Relaxed surfaces of CsTb3Cu6Ni2As2Si6 (P-4m2)

Miller indices refer to the conventional cell with roughly a = 4.0 Å, c = 22.0 Å. A slab's termination, or an adsorbate's site, needn't be the most stable one. Unless it was free, the lattice is the bulk crystal's, which may come from another functional.

A (001) slab (4 As, 2 Cs, 12 Cu, 4 Ni, 12 Si and 6 Tb atoms), relaxed in r2SCAN:
40
Lattice="5.6354 0 0 0 5.6354 0 0 0 38.3165" pbc="T T F"
Cs 0 0 8.504
As 2.818 0 10.555
As 0 2.818 10.555
Cu 1.403 1.403 11.928
Cu 4.231 1.404 11.905
Cu 1.404 4.231 11.905
Cu 4.232 4.232 11.928
Si 0 0 13.219
Si 2.818 2.818 13.192
Tb 2.818 0 14.297
Tb 0 2.818 14.297
Si 0 0 15.57
Si 2.818 2.818 15.556
Ni 1.411 1.411 16.753
Cu 4.223 1.412 16.766
Cu 1.412 4.223 16.766
Ni 4.225 4.225 16.753
Si 2.818 0 17.958
Si 0 2.818 17.958
Tb 0 0 19.155
Tb 2.818 2.818 19.161
Si 2.818 0 20.358
Si 0 2.818 20.358
Cu 1.406 1.406 21.55
Ni 4.228 1.407 21.563
Ni 1.407 4.228 21.563
Cu 4.23 4.23 21.55
Si 2.818 2.818 22.746
Si 0 0 22.761
Tb 2.818 0 24.019
Tb 0 2.818 24.019
Si 0 0 25.124
Si 2.818 2.818 25.098
Cu 1.414 1.414 26.412
Cu 4.221 1.414 26.389
Cu 1.414 4.221 26.389
Cu 4.222 4.222 26.412
As 2.818 0 27.761
As 0 2.818 27.761
Cs 2.818 2.818 29.812

A (101) slab (6 As, 3 Cs, 18 Cu, 6 Ni, 18 Si and 9 Tb atoms), relaxed in r2SCAN with the first 24 atoms held:
60
Lattice="3.9848 0 0 0 22.2955 0 0 0 29.0094" pbc="T T F"
Si 0 4.222 12.339
Tb 1.992 15.22 12.312
Cu 0 17.55 12.735
Si 0 6.541 12.76
Ni 1.992 7.711 12.973
As 1.992 18.888 12.978
Tb 0 10.079 13.403
As 1.992 1.271 13.828
Cu 1.992 12.434 13.831
Si 0 13.618 14.046
Cu 0 2.585 14.067
Tb 1.992 4.938 14.494
Si 0 15.937 14.467
Cu 1.992 17.218 14.7
Cu 0 7.368 14.936
Si 1.992 8.544 15.149
Cs 0 20.871 15.363
Si 1.992 10.902 15.578
Ni 0 12.091 15.794
Cu 1.992 2.252 16.031
Tb 1.992 14.508 16.233
Si 0 3.51 16.26
Si 0 5.829 16.681
Cu 0 16.838 16.656
Si 0 5.268 8.229
Cu 1.992 4.073 8.337
Si 0 7.567 8.7
Ni 1.992 8.451 9.283
Tb 0 10.709 9.548
As 1.992 2.235 9.812
Cu 0 3.541 9.959
Cu 1.992 13.181 10.056
Si 0 14.307 10.104
Si 0 16.635 10.41
Tb 1.992 5.782 10.592
Cu 0 8.1 11.034
Cu 1.992 17.699 10.953
Cs 0 21.776 11.185
Si 1.992 9.283 11.323
Si 1.992 11.606 11.665
Ni 0 12.797 11.898
Cu 1.992 2.976 12.1
Ni 1.992 7.016 16.894
As 1.992 18.107 17.043
Tb 0 9.361 17.335
Cu 0 1.899 17.827
Cu 1.992 11.655 17.757
Si 0 12.873 17.922
Tb 1.992 4.263 18.339
Si 0 15.169 18.328
As 1.992 1.242 18.617
Cu 0 6.741 18.753
Cu 1.992 16.396 18.77
Si 1.992 7.825 19.138
Ni 0 11.283 19.473
Si 1.992 10.188 19.67
Cs 0 19.515 19.809
Tb 1.992 13.569 20.067
Cu 0 15.843 20.474
As 1.992 16.36 21.358

A (111) slab (8 As, 4 Cs, 24 Cu, 8 Ni, 24 Si and 12 Tb atoms), relaxed in r2SCAN with the first 32 atoms held:
80
Lattice="5.6354 0 0 2.8177 22.1167 0 0 0 27.2534" pbc="T T F"
Cu 1.409 2.809 11.613
Cu 4.227 2.785 11.61
Si 5.635 13.728 11.596
Tb 2.818 14.985 11.757
Si 5.635 16.065 11.896
Ni 1.409 7.594 12.228
Cu 4.227 7.607 12.23
As 2.818 18.682 12.232
Cs 5.635 21.04 12.535
As 5.635 1.281 12.838
Ni 4.227 12.369 12.841
Cu 7.044 12.355 12.84
Si 2.818 3.897 13.174
Tb 5.635 4.978 13.313
Si 2.818 6.235 13.474
Cu 4.227 17.154 13.456
Cu 7.044 17.177 13.459
Si 5.635 8.613 13.779
Tb 2.818 9.802 13.932
Si 5.635 10.99 14.085
Cu 1.409 2.426 14.405
Cu 4.227 2.45 14.408
Si 2.818 13.369 14.39
Tb 5.635 14.626 14.552
Si 2.818 15.706 14.691
Cu 1.409 7.248 15.025
Ni 4.227 7.235 15.023
As 5.635 18.323 15.027
Cs 2.818 20.681 15.329
As 2.818 0.922 15.632
Cu 4.227 11.996 15.634
Ni 7.044 12.01 15.636
Si 5.566 9.428 8.211
As 6.579 17.869 8.325
Tb 2.806 10.588 8.437
Si 5.656 11.697 8.599
Si 2.698 14.224 8.889
Tb 5.584 15.286 8.98
Si 2.786 16.544 8.971
Cu 1.328 3.03 9.076
Cu 4.312 3.035 9.086
Cs 2.842 21.071 9.095
Cu 1.362 8.097 9.436
Ni 4.297 8.098 9.546
As 2.82 1.493 9.866
Ni 7.043 12.741 10.023
Cu 4.163 12.806 9.988
Si 5.643 4.342 10.356
Tb 2.827 5.436 10.533
Si 5.655 6.648 10.647
Cu 4.162 17.427 10.672
Cu 6.997 17.55 10.704
Si 2.803 8.977 10.979
Tb 5.621 10.216 11.202
Si 2.822 11.367 11.29
Si 5.609 3.575 15.935
Tb 2.781 4.615 16.03
Cu 4.182 16.847 16.23
Cu 7.089 16.827 16.233
Si 5.611 5.895 16.259
Si 2.828 8.257 16.594
Tb 5.625 9.383 16.721
Si 2.792 10.597 16.871
Cu 1.329 2.062 17.106
Cu 4.157 2.192 17.172
Si 5.663 12.975 17.243
Tb 2.832 14.222 17.329
Si 5.643 15.299 17.485
Ni 1.473 6.788 17.658
Cu 4.096 6.729 17.775
As 2.83 18.146 17.985
Ni 4.153 11.677 18.219
Cu 1.498 11.67 18.378
Cu 4.336 16.619 18.766
Cu 6.947 16.627 18.769
Cs 5.7 20.695 18.785
Si 2.746 3.051 18.86
Tb 5.563 4.282 18.853
Si 2.654 5.376 18.977
As 0.911 1.699 19.47

A (102) slab (6 As, 3 Cs, 18 Cu, 6 Ni, 18 Si and 9 Tb atoms), relaxed in r2SCAN with the first 23 atoms held:
60
Lattice="3.9848 0 0 0 23.3393 0 0 0 29.0379" pbc="T T F"
Si 1.992 7.142 12.343
Si 0 1.992 12.592
Si 0 14.544 12.913
Si 1.992 9.394 13.162
Si 0 4.208 13.397
Cu 1.992 15.767 13.357
Ni 0 10.53 13.574
As 1.992 22.172 13.564
Ni 1.992 5.326 13.803
Cu 0 0.088 14.02
Tb 1.992 12.839 14.413
Tb 0 7.588 14.625
Cs 0 19.257 14.625
Tb 1.992 2.336 14.837
Cu 0 15.065 15.222
Cu 1.992 9.837 15.443
Cu 0 4.658 15.681
As 1.992 16.343 15.686
Si 0 10.968 15.853
Cu 1.992 22.77 15.901
Si 1.992 5.781 16.089
Si 0 0.632 16.338
Si 0 13.183 16.658
Cu 0 7.575 8.505
Cu 1.992 2.303 8.654
Si 0 3.452 8.711
Si 1.992 8.715 8.664
Si 1.992 11 9.319
Si 0 5.591 9.644
As 1.992 0.266 9.799
Ni 1.992 6.78 10.013
Ni 0 11.816 10.028
Cu 0 1.543 10.198
Tb 1.992 14.109 10.707
Cs 0 20.696 10.699
Tb 0 9.038 10.922
Tb 1.992 3.78 11.119
As 1.992 17.236 11.08
Cu 0 16.317 11.547
Cu 1.992 11.221 11.719
Cu 0 6.036 11.936
Cu 1.992 0.799 12.151
Si 0 12.336 12.169
Si 1.992 7.996 16.883
Cu 1.992 14.396 17.119
Ni 0 9.138 17.24
Ni 1.992 3.904 17.309
Si 0 2.872 17.471
Cu 0 22.041 17.544
Tb 1.992 11.369 18.119
As 1.992 21.191 18.178
Tb 0 6.219 18.274
Tb 1.992 0.86 18.392
Cs 0 17.718 18.554
Cu 1.992 8.437 19.088
Cu 0 13.502 19.083
As 1.992 14.777 19.482
Si 0 9.425 19.569
Si 0 11.544 20.537
Cu 1.992 12.727 20.627

A (102) slab (10 As, 5 Cs, 30 Cu, 10 Ni, 30 Si and 15 Tb atoms), relaxed in r2SCAN with the first 23 atoms held:
100
Lattice="3.9848 0 0 0 23.3393 0 0 0 36.5285" pbc="T T F"
Si 1.992 5.781 16.089
Si 0 0.632 16.338
Si 0 13.183 16.658
Si 1.992 8.034 16.907
Si 0 2.847 17.143
Cu 1.992 14.407 17.103
Ni 0 9.169 17.32
As 1.992 20.811 17.31
Ni 1.992 3.965 17.549
Cu 0 22.067 17.766
Tb 1.992 11.478 18.158
Tb 0 6.227 18.371
Cs 0 17.897 18.371
Tb 1.992 0.976 18.583
Cu 0 13.704 18.967
Cu 1.992 8.477 19.188
Cu 0 3.297 19.426
As 1.992 14.982 19.431
Si 0 9.607 19.598
Cu 1.992 21.409 19.647
Si 1.992 4.42 19.834
Si 0 22.61 20.083
Si 0 11.822 20.403
Cu 0 7.608 8.518
Cu 1.992 2.299 8.659
Si 0 3.457 8.692
Si 1.992 8.751 8.688
Si 1.992 11.021 9.374
Si 0 5.595 9.615
As 1.992 0.243 9.795
Ni 1.992 6.785 10.003
Ni 0 11.835 10.099
Cu 0 1.535 10.167
Cs 0 20.661 10.611
Tb 1.992 14.053 10.711
Tb 0 9.049 10.95
As 1.992 17.132 10.918
Tb 1.992 3.795 11.105
Cu 0 16.291 11.575
Cu 1.992 11.218 11.778
Cu 0 6.055 11.908
Cu 1.992 0.811 12.133
Si 0 12.327 12.248
Si 1.992 7.156 12.33
Si 0 2.015 12.551
Si 0 14.533 13.005
Si 1.992 9.375 13.2
Cu 1.992 15.833 13.204
Si 0 4.23 13.38
As 1.992 22.155 13.506
Ni 0 10.513 13.646
Ni 1.992 5.333 13.81
Cu 0 0.092 13.99
Tb 1.992 12.871 14.47
Cs 0 19.215 14.472
Tb 0 7.567 14.622
Tb 1.992 2.339 14.815
Cu 0 15.08 15.28
Cu 1.992 9.844 15.462
As 1.992 16.339 15.586
Cu 0 4.654 15.676
Si 0 10.972 15.89
Cu 1.992 22.76 15.858
Si 1.992 6.669 20.634
Si 0 1.481 20.883
Cu 1.992 13.06 20.895
Ni 0 7.807 21.045
As 1.992 19.447 21.08
Ni 1.992 2.588 21.246
Cu 0 20.717 21.526
Tb 1.992 10.125 21.929
Tb 0 4.848 22.074
Cs 0 16.583 22.299
Tb 1.992 22.983 22.314
Cu 0 12.313 22.748
Cu 1.992 7.085 22.91
Cu 0 1.856 23.198
Si 0 8.234 23.313
As 1.992 13.58 23.254
Cu 1.992 20.074 23.402
Si 1.992 3.035 23.494
Si 0 21.401 23.8
Si 0 10.418 24.205
Si 1.992 5.242 24.326
Ni 0 6.383 24.699
Cu 1.992 11.626 24.675
Ni 1.992 1.224 24.823
Si 0 0.203 25.019
Cu 0 19.425 24.994
Tb 1.992 8.591 25.608
As 1.992 18.545 25.642
Tb 0 3.456 25.728
Tb 1.992 21.523 25.879
Cs 0 14.966 26.116
Cu 1.992 5.662 26.538
Cu 0 10.746 26.61
Si 0 6.635 27.042
As 1.992 12.042 27.034
Si 0 8.753 28.002
Cu 1.992 9.944 28.11

A (100) slab (6 As, 3 Cs, 18 Cu, 6 Ni, 18 Si and 9 Tb atoms), relaxed in r2SCAN with the first 20 atoms held:
60
Lattice="3.9848 0 0 0 21.9365 0 0 0 26.342" pbc="T T F"
Cs 0 0 12.175
Cu 1.992 3.737 12.175
Si 0 5.015 12.175
Si 0 7.372 12.175
Ni 1.992 8.561 12.175
Tb 0 10.968 12.175
Cu 1.992 13.362 12.175
Si 0 14.564 12.175
Si 0 16.921 12.175
Cu 1.992 18.223 12.175
As 1.992 2.377 14.167
Cu 0 3.713 14.167
Tb 1.992 6.105 14.167
Cu 0 8.575 14.167
Si 1.992 9.77 14.167
Si 1.992 12.167 14.167
Ni 0 13.375 14.167
Tb 1.992 15.831 14.167
Cu 0 18.2 14.167
As 1.992 19.559 14.167
Si 0 5.227 7.999
Si 0 7.592 8.002
Si 0 16.781 8.007
Cs 0 0.01 8.149
Si 0 14.443 8.145
Cu 1.992 4.062 8.341
Tb 0 10.889 8.268
Cu 1.992 13.341 8.296
Ni 1.992 8.577 8.415
Cu 1.992 17.923 8.353
Cu 0 3.834 10.014
As 1.992 2.457 10.081
Cu 0 18.121 10.051
As 1.992 19.508 10.1
Tb 1.992 6.214 10.184
Cu 0 8.577 10.187
Si 1.992 12.139 10.196
Ni 0 13.345 10.22
Tb 1.992 15.74 10.195
Si 1.992 9.794 10.261
Si 0 5.054 16.082
Si 0 14.555 16.112
Si 0 16.89 16.088
Cu 1.992 3.719 16.205
Si 0 7.395 16.176
Ni 1.992 8.606 16.165
Tb 0 10.983 16.172
Cu 1.992 13.32 16.172
Cu 1.992 18.237 16.222
Cs 0 21.916 16.908
Ni 0 13.275 17.925
Cu 0 3.815 17.959
Cu 0 8.674 18.04
Cu 0 18.002 18.029
Tb 1.992 6.175 18.057
Tb 1.992 15.669 18.077
Si 1.992 9.809 18.224
Si 1.992 12.228 18.317
As 1.992 3.255 18.796
As 1.992 18.656 18.787

A (112) slab (8 As, 4 Cs, 24 Cu, 8 Ni, 24 Si and 12 Tb atoms), relaxed in r2SCAN with the first 30 atoms held:
80
Lattice="5.6354 0 0 0 22.6488 0 0 0 27.1705" pbc="T T F"
Tb 0 9.221 11.688
Cs 2.818 20.546 11.688
Si 2.818 10.382 11.986
Cu 1.409 16.576 12.123
Cu 4.227 16.599 12.129
As 0 0.199 12.28
Ni 1.409 6.54 12.454
Cu 4.227 6.552 12.457
Si 0 12.704 12.583
Si 2.818 2.754 12.936
Tb 2.818 13.931 12.898
Tb 0 3.81 13.207
Si 0 14.987 13.169
Si 2.818 5.037 13.522
Cu 1.409 11.189 13.648
Ni 4.227 11.202 13.651
As 2.818 17.542 13.826
Cu 1.409 1.143 13.976
Cu 4.227 1.166 13.982
Si 0 7.359 14.119
Tb 2.818 8.52 14.417
Cs 0 19.844 14.417
Si 0 9.681 14.715
Cu 1.409 15.898 14.858
Cu 4.227 15.874 14.852
As 2.818 22.147 15.009
Ni 4.227 5.838 15.183
Cu 1.409 5.851 15.186
Si 2.818 12.003 15.312
Tb 0 13.23 15.627
As 2.898 14.918 8.021
Cu 1.369 12.807 8.254
Ni 4.192 12.791 8.435
Cs 5.632 21.366 8.524
Si 5.553 8.833 8.61
Cu 1.323 2.421 8.762
Cu 4.309 2.422 8.779
Tb 2.803 9.981 9
Si 5.626 11.151 9.084
Cu 1.482 16.742 9.106
Cu 4.178 16.79 9.175
As 2.814 0.786 9.323
Cu 1.345 7.402 9.722
Ni 4.315 7.377 9.848
Si 2.769 13.255 10.051
Si 0.007 3.545 10.205
Tb 5.606 14.5 10.246
As 0.052 18.006 10.449
Tb 2.825 4.629 10.519
Si 2.81 15.555 10.581
Si 0.024 5.798 10.763
Ni 1.318 11.823 10.942
Cu 4.317 11.806 10.938
Cu 4.189 1.833 11.248
Cu 1.449 1.852 11.248
Si 2.803 8.052 11.367
Si 5.609 2.095 15.636
Tb 2.782 3.107 15.859
Si 2.823 14.3 15.959
Si 5.614 4.358 16.248
Ni 1.412 10.486 16.389
Cu 4.234 10.463 16.406
Cu 1.333 0.448 16.607
Cu 4.163 0.565 16.695
As 0.001 16.795 16.675
Si 2.819 6.725 16.878
Tb 5.623 7.792 17.101
Si 2.761 8.993 17.42
Cu 1.314 15.018 17.573
Cu 4.335 15.024 17.577
Ni 1.49 5.089 17.726
Cs 2.796 19.213 17.728
Cu 4.08 5.021 17.826
Si 0.058 11.37 17.93
Tb 2.837 12.39 18.257
Si 2.757 1.231 18.47
Tb 5.571 2.448 18.61
Si 0.013 13.493 18.791
Si 2.659 3.524 18.875
As 0.936 22.451 18.907

A (113) slab (8 As, 4 Cs, 24 Cu, 8 Ni, 24 Si and 12 Tb atoms), relaxed in r2SCAN with the first 33 atoms held:
80
Lattice="5.6354 0 0 2.8177 23.5088 0 0 0 26.8911" pbc="T T F"
Cu 4.227 14.449 11.645
Si 5.635 2.827 11.696
Si 2.818 10.551 11.652
Cu 7.044 14.472 11.654
Cs 5.635 18.443 11.674
Cu 4.227 22.437 11.703
Cu 7.044 22.414 11.695
Tb 5.635 11.733 12.108
Ni 1.409 8.934 12.539
Cu 4.227 8.922 12.535
Si 2.818 12.75 12.5
As 2.818 20.661 12.529
Si 2.818 5.064 12.558
Tb 5.635 6.182 12.989
Ni 1.409 3.43 13.438
Cu 4.227 3.442 13.443
Si 2.818 7.3 13.42
As 5.635 15.212 13.448
Si 5.635 23.123 13.477
Tb 5.635 0.631 13.869
Si 2.818 1.813 14.325
Si 5.635 9.538 14.282
Cu 7.044 13.436 14.274
Cu 4.227 13.459 14.283
Cs 2.818 17.43 14.303
Cu 4.227 21.401 14.324
Cu 7.044 21.424 14.332
Tb 2.818 10.72 14.737
Si 5.635 11.737 15.129
Si 5.635 4.051 15.187
Cu 1.409 7.909 15.164
Ni 4.227 7.921 15.169
As 5.635 19.648 15.158
As 5.618 13.615 7.585
Si 2.835 1.766 8.058
Tb 5.658 2.792 8.737
Cs 2.819 19.881 8.748
Cu 4.192 15.088 8.944
Cu 7.073 15.086 8.939
Si 5.585 11.485 8.976
Cu 1.526 0.138 9.125
Cu 4.125 0.142 9.129
Si 2.876 3.754 9.189
Tb 2.813 12.605 9.5
As 5.637 21.767 9.796
Si 5.583 6.071 9.951
Cu 1.367 9.961 9.957
Si 5.641 13.604 10.046
Ni 4.307 9.973 10.062
Tb 2.819 7.185 10.405
As 2.814 16.209 10.428
Si 5.64 0.628 10.81
Cu 1.411 4.49 10.794
Ni 4.232 4.461 10.81
Si 5.643 8.25 10.77
Tb 2.816 1.698 11.332
Tb 2.809 5.15 15.566
Ni 4.186 2.472 16.044
Si 5.62 6.293 16.048
Si 2.811 22.186 16.039
Cu 1.445 2.468 16.053
As 2.818 14.157 16.146
Tb 5.609 23.136 16.517
Cu 1.507 12.282 16.831
Cu 4.135 12.277 16.818
Si 5.599 0.88 16.934
Si 2.832 8.595 16.917
Cu 4.291 20.482 16.857
Cu 6.975 20.483 16.865
Cs 5.634 16.128 17.222
Tb 5.639 9.61 17.289
Ni 1.507 6.869 17.597
Cu 4.13 6.824 17.693
Si 2.82 3.146 17.864
Si 2.826 10.691 17.937
Tb 5.631 4.192 18.199
As 2.825 21.513 18.379
Ni 1.472 1.484 18.456
Cu 4.128 1.438 18.578
Si 2.726 5.323 18.709

A (110) slab (8 As, 4 Cs, 24 Cu, 8 Ni, 24 Si and 12 Tb atoms), relaxed in r2SCAN:
80
Lattice="5.6354 0 0 0 21.9365 0 0 0 27.6507" pbc="T T F"
Cu 1.305 13.261 8.301
Cu 1.502 18.299 8.34
Ni 4.348 13.247 8.442
Cu 4.136 18.295 8.357
As 4.909 3.639 8.868
Cs 2.783 0.427 8.999
As 5.635 19.739 9.294
Si 2.817 16.826 9.449
Si 2.811 14.482 9.475
Tb 5.631 15.762 9.516
Si 2.955 4.862 9.608
Si 0.043 11.939 9.627
Tb 0.103 6.226 9.711
Si 5.617 9.588 9.672
Tb 2.855 10.839 9.667
Si 2.998 7.167 9.847
Cu 1.263 3.81 10.879
Cu 1.37 18.239 10.869
Cu 4.254 18.258 10.898
Ni 1.439 13.316 10.989
Cu 4.25 13.312 10.986
Cu 1.508 8.472 11.06
Ni 4.266 8.508 11.146
Cu 4.356 3.686 11.214
As 2.671 2.477 12.337
Si 0.025 14.603 12.32
Tb 2.832 15.874 12.274
Si 0.023 16.953 12.283
As 2.78 19.601 12.255
Cs 5.574 21.914 12.336
Tb 0.044 10.909 12.417
Si 2.849 12.115 12.393
Si 2.845 9.739 12.492
Si 0.071 4.996 12.597
Tb 2.847 6.035 12.579
Si 0.052 7.342 12.552
Cu 4.241 18.279 13.62
Cu 1.428 13.38 13.734
Ni 4.269 13.383 13.723
Cu 1.378 18.308 13.753
Cu 4.196 3.628 13.897
Ni 1.451 8.554 13.928
Cu 4.246 8.556 13.917
Cu 1.423 3.657 14.031
Si 2.869 14.594 15.098
Tb 0.029 15.901 15.072
Si 2.889 16.941 15.054
Tb 2.862 11.027 15.233
Si 0.027 12.197 15.158
Cs 2.756 0.023 15.315
Si 2.843 7.334 15.331
Si 0.031 9.821 15.258
As 5.489 19.46 15.313
As 5.597 2.335 15.396
Si 2.841 4.983 15.368
Tb 0.014 6.062 15.377
Cu 1.538 18.25 16.437
Ni 1.449 13.429 16.505
Cu 4.326 13.464 16.591
Cu 1.432 8.624 16.664
Ni 4.256 8.621 16.661
Cu 1.436 3.678 16.753
Cu 4.188 3.698 16.782
Cu 4.081 18.127 16.772
Si 0.181 14.769 17.804
Tb 2.921 15.711 17.94
Si 2.86 9.997 18.024
Tb 0.038 11.098 17.984
Si 2.799 12.349 17.979
Si 0.137 17.074 18.042
Tb 2.814 6.174 18.134
Si 5.635 5.111 18.202
Si 5.628 7.454 18.176
As 2.817 2.198 18.357
Cs 5.601 21.509 18.652
As 2.092 18.298 18.783
Ni 1.53 8.689 19.209
Cu 1.318 3.642 19.294
Cu 4.32 3.637 19.311
Cu 4.123 8.676 19.35

A (110) slab (8 As, 4 Cs, 24 Cu, 8 Ni, 24 Si and 12 Tb atoms), relaxed in r2SCAN with the first 40 atoms held:
80
Lattice="5.6354 0 0 0 21.9365 0 0 0 26.2419" pbc="T T F"
Cs 0 0 11.008
As 2.818 2.377 11.008
Si 0 5.015 11.008
Tb 2.818 6.105 11.008
Si 0 7.372 11.008
Si 2.818 9.77 11.008
Tb 0 10.968 11.008
Si 2.818 12.167 11.008
Si 0 14.564 11.008
Tb 2.818 15.831 11.008
Si 0 16.921 11.008
As 2.818 19.559 11.008
Cu 1.409 3.737 12.417
Cu 4.227 3.713 12.417
Ni 1.409 8.561 12.417
Cu 4.227 8.575 12.417
Cu 1.409 13.362 12.417
Ni 4.227 13.375 12.417
Cu 1.409 18.223 12.417
Cu 4.227 18.2 12.417
Cs 2.818 0 13.825
As 0 2.377 13.825
Si 2.818 5.015 13.825
Tb 0 6.105 13.825
Si 2.818 7.372 13.825
Si 0 9.77 13.825
Tb 2.818 10.968 13.825
Si 0 12.167 13.825
Si 2.818 14.564 13.825
Tb 0 15.831 13.825
Si 2.818 16.921 13.825
As 0 19.559 13.825
Cu 1.409 3.713 15.234
Cu 4.227 3.737 15.234
Cu 1.409 8.575 15.234
Ni 4.227 8.561 15.234
Ni 1.409 13.375 15.234
Cu 4.227 13.362 15.234
Cu 1.409 18.2 15.234
Cu 4.227 18.223 15.234
As 4.694 3.636 7.258
As 0.942 18.301 7.258
Cs 2.818 0 7.715
Si 2.855 4.9 8.063
Si 2.781 17.037 8.063
Tb 0.049 6.135 8.212
Tb 5.587 15.801 8.212
Si 2.948 7.215 8.272
Si 5.604 9.813 8.27
Tb 2.818 10.968 8.279
Si 0.032 12.124 8.27
Si 2.687 14.722 8.272
Cu 1.466 8.514 9.513
Cu 4.169 13.422 9.513
Cu 4.282 3.673 9.646
Cu 1.455 3.804 9.614
Ni 4.229 8.568 9.566
Ni 1.406 13.369 9.566
Cu 4.18 18.133 9.614
Cu 1.353 18.263 9.646
Tb 2.804 6.192 16.623
Tb 0 10.968 16.621
Tb 2.831 15.744 16.623
Si 5.628 5.124 16.666
Si 5.603 7.447 16.715
Si 2.844 9.789 16.652
Si 2.792 12.147 16.652
Si 0.033 14.489 16.715
Si 0.007 16.812 16.666
As 2.815 2.326 16.812
As 2.82 19.61 16.812
Cs 0 0 17.173
Cu 1.312 3.715 17.818
Cu 4.324 3.706 17.825
Cu 1.311 18.23 17.825
Cu 4.324 18.221 17.818
Ni 1.451 8.603 17.876
Ni 4.184 13.333 17.876
Cu 4.168 8.597 18.046
Cu 1.467 13.339 18.046
